Relaxed point defects in Al2Zn3GeSe8 (P-4)

Each is one defect in a periodic cell, named by the atoms that it adds and removes. Nearby atoms may have rearranged, and its site needn't be the most stable one. Unless it was free, the lattice is the bulk crystal's, which may come from another functional.

One Se vacancy (Al8Ge4Se31Zn12, charge +2), relaxed in r2SCAN+rVV10:
55
Lattice="10.8749 0 0 0 10.8749 0 0 0 11.1427" pbc="T T T"
Al 5.412 5.439 0.014
Al 2.713 8.156 0.028
Se 1.453 1.247 1.437
Se 6.898 1.275 1.403
Se 9.331 4.238 1.401
Se 1.429 6.68 1.445
Se 6.861 6.719 1.42
Se 3.975 4.166 1.482
Se 3.988 9.631 1.46
Se 9.43 9.62 1.451
Zn 10.532 2.468 2.387
Zn 5.488 2.729 2.761
Zn 5.38 8.108 2.789
Zn 0.019 8.169 2.777
Se 6.906 9.589 4.034
Se 3.947 1.285 4.082
Se 6.964 4.141 4.086
Se 3.899 6.637 4.101
Se 9.343 6.758 4.062
Se 1.527 9.568 4.097
Se 9.458 1.291 4.162
Zn 5.542 5.509 5.504
Ge 2.742 8.137 5.546
Ge 8.125 8.213 5.532
Ge 8.156 2.723 5.556
Zn 0.086 10.835 5.575
Zn 5.51 10.823 5.573
Ge 3.119 2.405 5.908
Zn 10.527 5.811 5.868
Se 6.723 1.512 7.028
Se 9.606 3.935 7.025
Se 4.21 4.05 7.048
Se 6.731 6.987 7.032
Se 4.154 9.38 7.004
Se 9.58 9.395 6.994
Se 1.326 1.536 7.077
Se 1.325 6.969 7.08
Zn 8.144 5.454 8.342
Zn 8.155 10.868 8.325
Zn 2.681 5.438 8.422
Zn 2.751 10.806 8.405
Se 4.175 1.423 9.706
Se 9.611 1.433 9.675
Se 1.257 3.974 9.71
Se 6.653 4.024 9.654
Se 4.159 6.88 9.711
Se 9.605 6.879 9.689
Se 1.258 9.411 9.707
Se 6.712 9.434 9.682
Al 2.736 2.726 11.14
Al 8.108 2.733 11.059
Al 10.871 5.448 11.123
Al 8.154 8.17 11.133
Al 5.451 10.851 11.138
Al 10.863 10.852 11.122

One Se vacancy (Al8Ge4Se31Zn12, charge -2), relaxed in r2SCAN+rVV10:
55
Lattice="10.8749 0 0 0 10.8749 0 0 0 11.1427" pbc="T T T"
Al 5.459 5.475 0.042
Al 10.841 10.82 0.044
Al 5.436 10.862 0.033
Al 8.163 8.164 0.072
Se 9.313 4.231 1.338
Se 6.854 1.328 1.419
Se 1.505 6.678 1.352
Se 3.905 9.648 1.422
Se 1.397 1.321 1.454
Se 4.015 4.166 1.458
Se 6.814 6.792 1.526
Se 9.504 9.512 1.566
Zn 10.527 2.587 2.516
Zn 5.397 2.677 2.9
Zn 0.101 7.942 2.925
Zn 5.311 8.261 2.901
Se 6.92 4.141 4.142
Se 9.925 6.176 4.108
Se 3.896 6.653 4.15
Se 6.604 9.87 4.054
Se 9.446 1.299 4.183
Se 3.719 1.533 4.194
Se 1.52 9.536 4.153
Ge 8.262 8.084 5.166
Ge 2.399 3.13 5.543
Zn 0.548 5.008 5.495
Zn 5.214 0.171 5.552
Ge 8.151 2.736 5.611
Ge 2.712 8.105 5.627
Zn 5.455 5.449 5.675
Zn 0.08 10.849 5.686
Se 6.777 7.003 6.948
Se 9.62 3.896 7.046
Se 9.605 9.33 6.964
Se 4.124 9.397 7.045
Se 1.269 1.543 7.086
Se 6.713 1.508 7.063
Se 4.148 3.925 7.063
Se 1.308 6.824 7.065
Zn 8.173 5.512 8.168
Zn 8.211 10.807 8.213
Zn 2.688 0.038 8.288
Zn 2.853 5.466 8.358
Se 4.163 1.417 9.724
Se 9.581 1.372 9.738
Se 1.309 4.022 9.695
Se 6.698 4.1 9.658
Se 4.241 6.921 9.719
Se 9.565 6.88 9.72
Se 1.256 9.464 9.695
Se 6.764 9.463 9.754
Al 8.079 2.721 11.038
Al 2.736 2.744 11.137
Al 0.008 5.455 11.102
Al 2.727 8.178 11.09

One Se vacancy (Al8Ge4Se31Zn12, charge +1, atomic moments summing to 0.6 μB), relaxed in r2SCAN+rVV10:
55
Lattice="10.8749 0 0 0 10.8749 0 0 0 11.1427" pbc="T T T"
Al 5.421 5.437 0.02
Al 2.724 8.145 0.026
Al 5.448 10.847 0.01
Se 1.467 1.248 1.436
Se 6.891 1.276 1.415
Se 9.356 4.233 1.409
Se 6.869 6.721 1.427
Se 9.442 9.619 1.449
Se 3.987 4.159 1.475
Se 1.437 6.674 1.456
Se 3.991 9.608 1.466
Zn 10.557 2.467 2.412
Zn 5.445 2.686 2.806
Zn 5.398 8.114 2.812
Zn 0.024 8.162 2.784
Se 3.946 1.289 4.105
Se 6.946 4.14 4.099
Se 3.915 6.634 4.11
Se 9.345 6.757 4.073
Se 1.516 9.561 4.108
Se 6.892 9.599 4.078
Se 9.457 1.286 4.163
Ge 2.754 8.139 5.545
Ge 8.115 8.207 5.548
Zn 5.44 0.022 5.572
Ge 8.153 2.724 5.555
Ge 2.74 2.759 5.577
Zn 5.477 5.438 5.579
Zn 0.101 10.861 5.616
Zn 10.555 5.8 5.86
Se 6.73 1.519 7.039
Se 9.618 3.936 7.02
Se 6.729 6.962 7.037
Se 4.169 9.366 7.007
Se 9.582 9.379 6.999
Se 1.316 1.498 7.075
Se 4.218 3.936 7.053
Se 1.358 6.942 7.08
Zn 8.16 5.451 8.336
Zn 2.744 10.846 8.325
Zn 8.17 10.874 8.319
Zn 2.781 5.39 8.361
Se 4.183 1.404 9.707
Se 9.613 1.432 9.696
Se 1.287 3.983 9.702
Se 6.675 4.027 9.668
Se 4.171 6.875 9.721
Se 9.617 6.872 9.7
Se 1.294 9.423 9.706
Se 6.728 9.442 9.694
Al 2.752 2.721 11.13
Al 8.112 2.722 11.082
Al 0.023 5.436 11.121
Al 8.164 8.167 11.138
Al 0.009 10.848 11.119

One Zn vacancy (Al8Ge4Se32Zn11, charge -1, atomic moments summing to 0.7 μB), relaxed in r2SCAN+rVV10:
55
Lattice="10.8749 0 0 0 10.8749 0 0 0 11.1427" pbc="T T T"
Al 0.044 0.048 0.018
Al 5.449 0.016 0.021
Al 2.661 2.67 0.029
Al 8.217 2.789 0.012
Al 5.419 5.417 0.014
Al 10.821 5.395 0.002
Al 2.712 8.17 0.01
Al 8.181 8.161 0.004
Se 1.359 1.336 1.44
Se 6.905 1.295 1.427
Se 9.491 4.135 1.439
Se 1.424 6.703 1.411
Se 6.869 6.709 1.428
Se 9.444 9.621 1.44
Se 3.971 4.161 1.457
Se 3.993 9.629 1.465
Zn 5.442 2.713 2.784
Zn 0.004 8.153 2.776
Zn 5.438 8.155 2.784
Se 3.954 1.288 4.118
Se 9.711 1.615 4.103
Se 1.19 3.808 4.112
Se 6.941 4.126 4.115
Se 3.926 6.686 4.089
Se 9.405 6.704 4.097
Se 1.485 9.584 4.111
Se 6.958 9.608 4.095
Ge 2.706 8.139 5.547
Ge 8.174 8.144 5.54
Zn 0.012 0.053 5.568
Ge 2.683 2.69 5.585
Ge 8.195 2.717 5.581
Zn 0.014 5.381 5.569
Zn 5.457 5.431 5.552
Zn 5.447 10.874 5.563
Se 6.725 1.501 7.029
Se 4.123 3.964 6.996
Se 1.274 6.92 7.014
Se 6.705 6.973 7.017
Se 4.138 9.364 7.002
Se 9.571 9.418 6.984
Se 1.307 1.477 7.114
Se 9.537 3.985 7.083
Zn 8.147 -0.001 8.342
Zn 2.717 5.444 8.341
Zn 8.109 5.478 8.36
Zn 2.75 10.848 8.366
Se 4.182 1.434 9.713
Se 9.592 1.419 9.685
Se 1.291 4.019 9.692
Se 6.689 4.005 9.701
Se 4.169 6.875 9.717
Se 9.607 6.89 9.681
Se 1.274 9.433 9.705
Se 6.71 9.441 9.725

One Al vacancy (Al7Ge4Se32Zn12, charge -3), relaxed in r2SCAN+rVV10:
55
Lattice="10.8749 0 0 0 10.8749 0 0 0 11.1427" pbc="T T T"
Al 8.17 2.724 0.003
Al 0.047 0.027 0.103
Al 5.388 5.397 0.11
Se 6.861 1.275 1.407
Se 9.462 4.174 1.425
Se 1.4 6.716 1.385
Se 6.918 6.726 1.426
Se 4.029 9.607 1.421
Se 1.459 1.184 1.48
Se 3.99 4.269 1.536
Se 9.395 9.602 1.456
Zn 0.036 2.605 2.689
Zn 5.426 2.818 2.701
Zn 5.44 8.127 2.766
Zn 0.009 8.175 2.767
Se 3.926 6.69 4.042
Se 4.016 1.327 4.118
Se 9.376 1.295 4.126
Se 1.442 4.093 4.115
Se 6.966 4.116 4.134
Se 9.427 6.73 4.135
Se 1.528 9.594 4.056
Se 6.888 9.57 4.147
Zn 0.04 0.007 5.514
Zn 5.426 5.419 5.51
Ge 2.73 8.142 5.536
Zn 5.434 0.032 5.637
Ge 2.721 2.71 5.566
Ge 8.158 2.697 5.617
Zn 0.025 5.404 5.617
Ge 8.156 8.147 5.568
Se 1.307 1.464 7.031
Se 4.093 4.013 7.008
Se 6.716 6.916 7.017
Se 1.287 6.966 7.022
Se 4.113 9.386 7.016
Se 9.558 9.427 6.996
Se 6.666 1.554 7.126
Se 9.6 3.922 7.084
Zn 2.796 0.041 8.432
Zn 8.112 0.006 8.356
Zn 2.614 5.424 8.425
Zn 8.174 5.441 8.358
Se 1.199 3.994 9.627
Se 9.597 1.385 9.73
Se 4.229 1.452 9.652
Se 6.723 4.043 9.746
Se 4.176 6.847 9.726
Se 9.588 6.909 9.699
Se 6.72 9.414 9.718
Se 1.274 9.456 9.726
Al 5.394 0.055 11.049
Al 0.038 5.381 11.024
Al 2.727 8.162 11.133
Al 8.165 8.166 11.141

One Al vacancy (Al7Ge4Se32Zn12, charge -2, atomic moments summing to 0.6 μB), relaxed in r2SCAN+rVV10:
55
Lattice="10.8749 0 0 0 10.8749 0 0 0 11.1427" pbc="T T T"
Al 8.156 2.716 0.01
Al 0.041 0.001 0.072
Al 5.409 5.413 0.095
Se 1.477 1.314 1.342
Se 6.858 1.265 1.417
Se 9.446 4.16 1.448
Se 1.412 6.709 1.396
Se 6.925 6.737 1.426
Se 4.015 9.613 1.421
Se 4.002 4.288 1.534
Se 9.41 9.611 1.464
Zn 0.029 2.609 2.714
Zn 5.424 2.804 2.7
Zn 5.442 8.138 2.767
Zn 10.873 8.155 2.774
Se 3.93 6.684 4.033
Se 4.006 1.323 4.111
Se 9.381 1.278 4.132
Se 1.45 4.094 4.109
Se 6.965 4.111 4.145
Se 9.401 6.723 4.121
Se 1.498 9.582 4.074
Se 6.896 9.577 4.142
Zn 5.426 5.422 5.518
Ge 2.75 8.136 5.531
Zn 0.034 0 5.55
Zn 5.436 0.029 5.628
Ge 2.718 2.705 5.566
Ge 8.167 2.689 5.619
Zn 0.02 5.417 5.581
Ge 8.149 8.145 5.567
Se 1.308 1.47 7.043
Se 4.096 3.999 7.01
Se 6.7 6.928 7.022
Se 1.278 6.964 7.012
Se 4.115 9.387 7.015
Se 9.558 9.407 7.007
Se 6.682 1.548 7.123
Se 9.601 3.959 7.076
Zn 2.798 0.036 8.432
Zn 8.125 0.002 8.356
Zn 2.625 5.423 8.402
Zn 8.139 5.443 8.353
Se 9.607 1.4 9.733
Se 4.204 1.455 9.682
Se 1.255 3.976 9.717
Se 6.712 4.027 9.743
Se 4.17 6.843 9.712
Se 9.597 6.887 9.685
Se 1.27 9.436 9.711
Se 6.732 9.413 9.715
Al 5.4 0.047 11.05
Al 0.004 5.402 11.082
Al 2.729 8.16 11.129
Al 8.181 8.168 11.14

One Ge vacancy (Al8Ge3Se32Zn12, charge -4), relaxed in r2SCAN+rVV10:
55
Lattice="10.8749 0 0 0 10.8749 0 0 0 11.1427" pbc="T T T"
Al 5.42 0.011 0.028
Al 0.019 5.408 0.011
Al 2.732 8.155 0.04
Al 8.164 8.152 0.007
Se 1.372 1.311 1.414
Se 6.88 1.293 1.407
Se 4.042 4.131 1.444
Se 9.414 4.16 1.415
Se 1.439 6.699 1.449
Se 6.842 6.739 1.432
Se 3.975 9.636 1.482
Se 9.449 9.59 1.451
Zn 5.403 2.591 2.937
Zn 0.018 2.822 2.925
Zn 0.018 8.125 2.85
Zn 5.419 8.197 2.854
Se 9.382 1.271 4.119
Se 3.883 1.351 4.148
Se 1.551 4.085 4.084
Se 6.946 4.136 4.116
Se 3.969 6.72 4.114
Se 9.414 6.707 4.138
Se 1.478 9.578 4.129
Se 6.893 9.599 4.166
Zn 0.158 5.322 5.447
Zn 5.297 0.109 5.489
Ge 8.157 2.704 5.57
Ge 2.719 8.14 5.57
Ge 8.157 8.142 5.556
Zn 0.094 0.116 5.666
Zn 5.374 5.321 5.656
Se 6.714 1.497 7.046
Se 4.192 3.912 7.044
Se 9.592 3.953 7.001
Se 1.283 6.923 7.024
Se 6.708 6.947 7.01
Se 4.134 9.377 7.017
Se 9.59 9.371 6.986
Se 1.24 1.516 7.1
Zn 2.586 0.013 8.205
Zn 2.863 5.398 8.181
Zn 8.186 0.002 8.262
Zn 8.129 5.42 8.252
Se 4.126 1.366 9.708
Se 9.6 1.418 9.695
Se 6.722 4.005 9.696
Se 1.331 4.052 9.703
Se 9.578 6.832 9.712
Se 4.157 6.886 9.745
Se 1.291 9.396 9.745
Se 6.741 9.467 9.73
Al 2.725 2.716 11.14
Al 8.161 2.713 11.12
Al 5.421 5.417 11.132
Al 0.013 10.868 11.123

One Ge vacancy (Al8Ge3Se32Zn12, charge -3, atomic moments summing to 0.6 μB), relaxed in r2SCAN+rVV10:
55
Lattice="10.8749 0 0 0 10.8749 0 0 0 11.1427" pbc="T T T"
Al 2.716 8.129 0.007
Al 8.177 8.145 0.003
Al 0.028 10.871 0.007
Al 5.414 10.859 0.001
Se 1.409 1.306 1.448
Se 6.83 1.271 1.43
Se 4.024 4.128 1.439
Se 9.402 4.151 1.403
Se 1.435 6.695 1.435
Se 6.852 6.72 1.421
Se 3.987 9.595 1.458
Se 9.453 9.592 1.456
Zn 0.042 8.149 2.847
Zn 5.432 8.163 2.841
Zn 5.361 2.594 2.934
Zn 0.022 2.831 2.912
Se 9.41 1.267 4.108
Se 6.973 4.117 4.099
Se 1.495 4.187 4.054
Se 3.982 6.696 4.118
Se 9.391 6.745 4.119
Se 1.531 9.6 4.127
Se 6.869 9.622 4.143
Se 3.856 1.689 4.5
Zn 5.303 0.108 5.497
Zn 0.095 5.362 5.464
Ge 8.128 8.157 5.548
Ge 8.188 2.691 5.566
Zn 5.434 5.335 5.62
Ge 2.736 8.132 5.567
Zn 0.116 0.118 5.652
Se 6.76 1.477 7.048
Se 4.22 3.831 6.965
Se 9.595 3.954 7.009
Se 1.294 6.919 7.022
Se 6.697 6.942 7.026
Se 4.136 9.379 7.017
Se 9.588 9.364 6.959
Se 1.212 1.519 7.138
Zn 2.828 5.341 8.136
Zn 2.585 0.005 8.21
Zn 8.139 5.419 8.266
Zn 8.213 10.856 8.281
Se 4.13 1.36 9.69
Se 9.589 1.412 9.726
Se 1.33 4.024 9.688
Se 6.7 3.998 9.679
Se 4.142 6.834 9.703
Se 9.591 6.828 9.703
Se 1.28 9.401 9.741
Se 6.746 9.448 9.719
Al 2.728 2.699 11.132
Al 8.127 2.697 11.134
Al 0.016 5.393 11.141
Al 5.419 5.409 11.132

One interstitial Se atom (Al8Ge4Se33Zn12, charge -2), loosely relaxed in r2SCAN+rVV10:
57
Lattice="10.8749 0 0 0 10.8749 0 0 0 11.1427" pbc="T T T"
Al 0.098 5.265 0
Al 5.556 5.505 0.042
Al 5.503 10.746 0.043
Al 8.116 2.674 0.1
Al 2.713 8.135 0.148
Al 10.873 10.847 0.163
Se 1.243 2.288 0.275
Se 4.131 4.164 1.383
Se 6.838 1.201 1.503
Se 9.418 4.123 1.487
Se 1.436 6.609 1.485
Se 6.953 6.698 1.518
Se 9.363 9.486 1.474
Se 4.023 9.612 1.546
Se 1.258 0.718 2.108
Zn 10.804 8.031 2.805
Zn 5.404 2.618 2.909
Zn 5.487 8.155 2.854
Zn 10.751 2.642 3.007
Se 1.395 4.187 3.932
Se 6.989 4.067 4.106
Se 3.998 6.658 4.072
Se 1.42 9.479 4.127
Se 9.293 1.178 4.234
Se 9.342 6.708 4.205
Se 6.904 9.575 4.191
Se 3.891 1.367 4.26
Zn 0.023 5.359 5.505
Zn 5.555 5.437 5.525
Ge 2.748 8.085 5.531
Zn 5.384 0.035 5.576
Ge 8.127 2.649 5.65
Ge 8.15 8.162 5.697
Zn 0.009 10.815 5.652
Ge 2.621 2.917 5.864
Se 9.629 3.866 7.036
Se 1.311 6.925 7.001
Se 4.159 9.289 7
Se 6.677 1.49 7.118
Se 6.726 6.852 7.099
Se 9.623 9.375 7.123
Se 1.144 1.257 7.246
Se 4.536 4.154 7.23
Zn 3.046 5.725 8.151
Zn 8.198 5.357 8.306
Zn 2.664 10.701 8.331
Zn 8.135 10.84 8.349
Se 1.507 4.258 9.416
Se 4.395 1.194 9.528
Se 9.656 6.734 9.728
Se 6.771 9.329 9.728
Se 9.478 1.335 9.82
Se 6.757 4.002 9.774
Se 4.237 6.996 9.845
Se 1.281 9.401 9.877
Al 3.29 2.975 10.64
Al 8.218 8.044 11.141

One interstitial Zn atom (Al8Ge4Se32Zn13, charge +2), relaxed in r2SCAN+rVV10:
57
Lattice="10.8749 0 0 0 10.8749 0 0 0 11.1427" pbc="T T T"
Se 6.904 1.27 1.427
Se 1.329 1.389 1.378
Se 1.439 6.69 1.434
Se 6.901 6.694 1.412
Se 4.119 9.487 1.374
Se 3.996 4.209 1.463
Se 9.419 4.192 1.453
Se 9.399 9.623 1.456
Zn 5.525 2.795 2.715
Zn 10.789 8.078 2.713
Zn 2.721 10.863 2.793
Zn 10.782 2.791 2.905
Zn 5.545 8.064 2.894
Se 9.343 1.282 4.117
Se 1.502 4.16 4.107
Se 6.945 4.164 4.125
Se 3.941 6.704 4.093
Se 9.372 6.699 4.116
Se 6.973 9.576 4.116
Se 4.101 1.38 4.204
Se 1.336 9.487 4.211
Zn 10.779 0.07 5.644
Ge 8.141 2.727 5.592
Ge 2.649 2.754 5.617
Zn 5.451 5.433 5.578
Zn 10.873 5.447 5.578
Ge 2.778 8.094 5.614
Ge 8.168 8.13 5.59
Zn 5.553 10.809 5.642
Se 4.138 3.931 7.017
Se 9.583 3.95 7.024
Se 1.267 6.965 7.047
Se 6.694 6.956 7.048
Se 4.149 9.389 7.032
Se 9.583 9.365 7.048
Se 1.242 1.523 7.07
Se 6.705 1.531 7.076
Zn 2.708 0.009 8.309
Zn 8.159 0.009 8.313
Zn 2.712 5.438 8.301
Zn 8.148 5.447 8.309
Se 4.158 1.426 9.697
Se 9.62 1.432 9.686
Se 1.278 4.01 9.692
Se 6.721 4.001 9.689
Se 4.178 6.853 9.671
Se 9.613 6.865 9.682
Se 1.289 9.447 9.703
Se 6.718 9.44 9.677
Al 5.506 0.046 11.088
Al 8.177 2.738 11.124
Al 2.779 2.797 11.098
Al 5.456 5.434 11.126
Al 10.861 5.428 11.132
Al 2.683 8.082 11.081
Al 8.163 8.153 11.115
Al 10.816 10.819 11.104

One interstitial Al atom (Al9Ge4Se32Zn12, charge +3), loosely relaxed in r2SCAN+rVV10:
57
Lattice="10.8749 0 0 0 10.8749 0 0 0 11.1427" pbc="T T T"
Se 6.924 1.258 1.429
Se 1.344 1.369 1.403
Se 1.444 6.679 1.441
Se 6.901 6.696 1.41
Se 4.099 9.511 1.398
Se 3.993 4.218 1.47
Se 9.415 4.193 1.451
Se 9.38 9.63 1.457
Zn 5.546 2.803 2.672
Zn 10.769 8.07 2.67
Al 2.721 10.87 2.8
Zn 10.753 2.818 2.931
Zn 5.569 8.043 2.918
Se 9.325 1.286 4.106
Se 1.502 4.166 4.103
Se 6.933 4.158 4.12
Se 3.942 6.697 4.088
Se 9.384 6.705 4.112
Se 6.99 9.571 4.107
Se 4.088 1.366 4.187
Se 1.349 9.506 4.194
Ge 8.132 2.733 5.595
Ge 2.607 2.774 5.643
Zn 5.455 5.428 5.582
Zn 10.868 5.453 5.582
Ge 2.821 8.076 5.639
Ge 8.175 8.122 5.593
Zn 10.742 0.101 5.652
Zn 5.59 10.78 5.65
Se 4.136 3.92 7.016
Se 9.581 3.95 7.023
Se 1.272 6.976 7.044
Se 6.695 6.954 7.048
Se 4.163 9.397 7.044
Se 9.592 9.364 7.046
Se 1.225 1.521 7.085
Se 6.697 1.531 7.075
Zn 2.705 0.009 8.312
Zn 8.161 0.009 8.311
Zn 2.711 5.437 8.309
Zn 8.148 5.445 8.312
Se 4.159 1.427 9.694
Se 9.634 1.435 9.682
Se 1.275 4 9.697
Se 6.72 3.998 9.69
Se 4.183 6.861 9.674
Se 9.616 6.864 9.683
Se 1.288 9.443 9.701
Se 6.708 9.436 9.674
Al 5.53 0.07 11.073
Al 8.183 2.738 11.118
Al 2.807 2.818 11.085
Al 5.46 5.434 11.125
Al 10.857 5.425 11.133
Al 2.658 8.058 11.068
Al 8.159 8.149 11.108
Al 10.793 10.792 11.089

One interstitial Ge atom (Al8Ge5Se32Zn12, charge +4), loosely relaxed in r2SCAN+rVV10:
57
Lattice="10.8749 0 0 0 10.8749 0 0 0 11.1427" pbc="T T T"
Se 6.952 1.264 1.382
Se 1.323 1.402 1.385
Se 4.001 4.245 1.434
Se 9.434 4.194 1.406
Se 1.458 6.679 1.4
Se 6.917 6.701 1.356
Se 4.147 9.487 1.355
Se 9.373 9.644 1.415
Zn 5.571 2.822 2.584
Zn 10.759 8.067 2.589
Ge 2.74 10.871 2.733
Zn 5.623 8.01 2.93
Zn 10.73 2.86 2.96
Se 3.951 6.695 4.047
Se 9.305 1.298 4.067
Se 4.103 1.363 4.136
Se 1.514 4.198 4.065
Se 6.917 4.164 4.076
Se 9.415 6.709 4.07
Se 1.348 9.536 4.142
Se 7.021 9.58 4.063
Ge 8.2 8.122 5.547
Zn 10.72 0.16 5.632
Ge 2.577 2.801 5.618
Ge 8.122 2.753 5.557
Zn 5.466 5.437 5.56
Zn 0.002 5.467 5.567
Ge 2.859 8.07 5.615
Zn 5.631 10.75 5.631
Se 6.698 1.536 7.037
Se 4.144 3.909 6.973
Se 9.579 3.958 6.985
Se 1.291 6.994 7.014
Se 6.715 6.968 7.007
Se 4.173 9.409 7.016
Se 9.619 9.371 6.998
Se 1.226 1.538 7.066
Zn 2.715 0.025 8.286
Zn 8.178 0.018 8.271
Zn 2.724 5.439 8.281
Zn 8.158 5.458 8.285
Se 9.659 1.448 9.634
Se 6.727 3.996 9.639
Se 4.208 6.874 9.623
Se 9.637 6.882 9.634
Se 6.71 9.437 9.62
Se 4.168 1.446 9.657
Se 1.279 4 9.657
Se 1.3 9.45 9.662
Al 5.569 0.105 11.007
Al 2.835 2.852 11.038
Al 2.651 8.038 11.003
Al 10.783 10.779 11.036
Al 8.199 2.748 11.064
Al 5.475 5.435 11.073
Al 10.867 5.438 11.084
Al 8.172 8.159 11.054

One interstitial Ge atom (Al8Ge5Se32Zn12, charge +2), relaxed in r2SCAN+rVV10:
57
Lattice="10.8749 0 0 0 10.8749 0 0 0 11.1427" pbc="T T T"
Al 5.436 0.002 0.009
Al 2.749 8.189 0.011
Se 1.311 1.458 1.231
Se 6.925 1.268 1.399
Se 4.009 4.216 1.428
Se 9.376 4.26 1.401
Se 1.467 6.684 1.398
Se 6.872 6.749 1.431
Se 9.417 9.636 1.433
Se 3.951 9.687 1.493
Zn 5.567 2.817 2.644
Zn 10.771 8.028 2.63
Zn 10.738 2.884 2.827
Zn 5.438 8.2 2.778
Ge 1.775 0.876 3.691
Se 9.341 1.305 4.092
Se 1.541 4.183 4.105
Se 6.953 4.174 4.108
Se 3.989 6.713 4.078
Se 9.376 6.693 4.108
Se 6.979 9.581 4.08
Se 4.172 1.432 4.235
Se 1.301 9.355 4.243
Ge 8.136 2.736 5.582
Zn 0.011 5.454 5.577
Zn 5.5 5.479 5.567
Ge 2.823 8.053 5.627
Ge 8.162 8.141 5.563
Zn 5.586 10.77 5.644
Zn 10.71 0.027 5.675
Ge 2.765 2.866 5.686
Se 1.304 1.52 7.016
Se 9.589 3.948 7.01
Se 6.718 6.979 7.048
Se 4.161 9.386 7.035
Se 6.691 1.543 7.059
Se 4.206 4.041 7.093
Se 1.279 6.963 7.051
Se 9.531 9.372 7.081
Zn 2.725 0.013 8.328
Zn 8.1 0.022 8.348
Zn 8.169 5.461 8.297
Zn 2.722 5.514 8.363
Se 9.621 1.438 9.644
Se 1.287 4.021 9.644
Se 4.214 1.427 9.66
Se 6.724 4.035 9.675
Se 4.193 6.919 9.705
Se 9.613 6.896 9.67
Se 1.305 9.427 9.677
Se 6.684 9.445 9.704
Al 2.83 2.82 11.019
Al 10.82 10.806 11.045
Al 8.174 2.739 11.085
Al 0.007 5.451 11.09
Al 5.472 5.477 11.12
Al 8.148 8.164 11.111

One interstitial Ge atom (Al8Ge5Se32Zn12, charge +3, atomic moments summing to 0.7 μB), loosely relaxed in r2SCAN+rVV10:
57
Lattice="10.8749 0 0 0 10.8749 0 0 0 11.1427" pbc="T T T"
Se 1.255 1.5 1.265
Se 4.2 9.438 1.293
Se 6.939 1.274 1.381
Se 4.004 4.229 1.417
Se 9.406 4.223 1.402
Se 1.459 6.686 1.391
Se 6.921 6.701 1.368
Se 9.41 9.645 1.416
Zn 5.564 2.823 2.621
Zn 10.782 8.066 2.632
Ge 2.71 0.006 2.727
Zn 10.737 2.862 2.91
Zn 5.596 8.023 2.912
Se 9.338 1.291 4.067
Se 1.516 4.181 4.067
Se 6.946 4.175 4.081
Se 3.952 6.688 4.061
Se 9.402 6.695 4.074
Se 7.011 9.573 4.073
Se 4.158 1.411 4.202
Se 1.312 9.446 4.239
Zn 10.745 0.117 5.636
Ge 8.137 2.738 5.55
Ge 2.631 2.794 5.61
Zn 5.471 5.435 5.558
Zn 0.008 5.452 5.562
Ge 2.822 8.057 5.621
Ge 8.199 8.12 5.552
Zn 5.605 10.755 5.632
Se 1.248 1.535 7.048
Se 6.705 1.533 7.032
Se 4.154 3.933 6.995
Se 9.582 3.95 6.986
Se 1.28 6.964 7.033
Se 6.715 6.966 7.012
Se 4.162 9.391 7.02
Se 9.597 9.369 7.018
Zn 2.72 0.022 8.284
Zn 8.163 0.019 8.273
Zn 2.726 5.445 8.28
Zn 8.162 5.456 8.281
Se 9.629 1.454 9.615
Se 1.271 4.025 9.63
Se 6.723 4.007 9.639
Se 4.208 6.866 9.619
Se 9.627 6.886 9.639
Se 6.725 9.437 9.625
Se 4.175 1.445 9.653
Se 1.301 9.455 9.663
Al 5.554 0.082 11.016
Al 2.806 2.851 11.014
Al 2.678 8.059 11.011
Al 10.792 10.82 11.022
Al 8.19 2.753 11.065
Al 5.475 5.445 11.08
Al 10.866 5.444 11.083
Al 8.177 8.167 11.071

One interstitial Ge atom (Al8Ge5Se32Zn12, charge +1, atomic moments summing to 0.7 μB), relaxed in r2SCAN+rVV10:
57
Lattice="10.8749 0 0 0 10.8749 0 0 0 11.1427" pbc="T T T"
Al 2.736 8.195 0.045
Al 5.418 10.867 0.006
Se 1.312 1.459 1.246
Se 6.912 1.259 1.382
Se 4.014 4.206 1.41
Se 9.338 4.272 1.363
Se 1.458 6.678 1.406
Se 6.872 6.756 1.434
Se 9.423 9.632 1.434
Se 3.946 9.694 1.513
Zn 5.545 2.787 2.651
Zn 10.792 8.044 2.654
Zn 10.677 2.896 2.787
Zn 5.431 8.198 2.786
Ge 1.792 0.998 3.771
Se 1.456 4.224 3.946
Se 9.331 1.29 4.08
Se 6.956 4.161 4.097
Se 3.993 6.695 4.08
Se 9.372 6.716 4.103
Se 6.967 9.576 4.089
Se 4.194 1.451 4.246
Se 1.346 9.388 4.216
Zn 0.016 5.418 5.511
Ge 8.141 2.725 5.573
Zn 5.513 5.475 5.577
Ge 2.807 8.045 5.615
Ge 8.161 8.142 5.571
Zn 5.555 10.772 5.631
Zn 10.722 -0.001 5.66
Ge 2.744 2.99 5.778
Se 9.602 3.937 6.998
Se 1.283 6.915 7.026
Se 4.164 9.355 7.032
Se 1.245 1.413 7.054
Se 6.707 1.52 7.055
Se 6.732 6.97 7.051
Se 9.547 9.361 7.072
Se 4.366 4.11 7.211
Zn 8.133 0.016 8.34
Zn 8.175 5.442 8.288
Zn 2.694 10.842 8.307
Zn 2.787 5.531 8.356
Se 1.309 4.042 9.631
Se 4.186 1.399 9.652
Se 9.619 1.447 9.654
Se 6.719 4.033 9.675
Se 9.608 6.888 9.666
Se 4.191 6.956 9.747
Se 1.291 9.405 9.704
Se 6.701 9.453 9.708
Al 2.815 2.807 11.015
Al 8.157 2.731 11.08
Al 0.008 5.447 11.085
Al 5.473 5.482 11.119
Al 8.155 8.163 11.114
Al 10.827 10.818 11.054
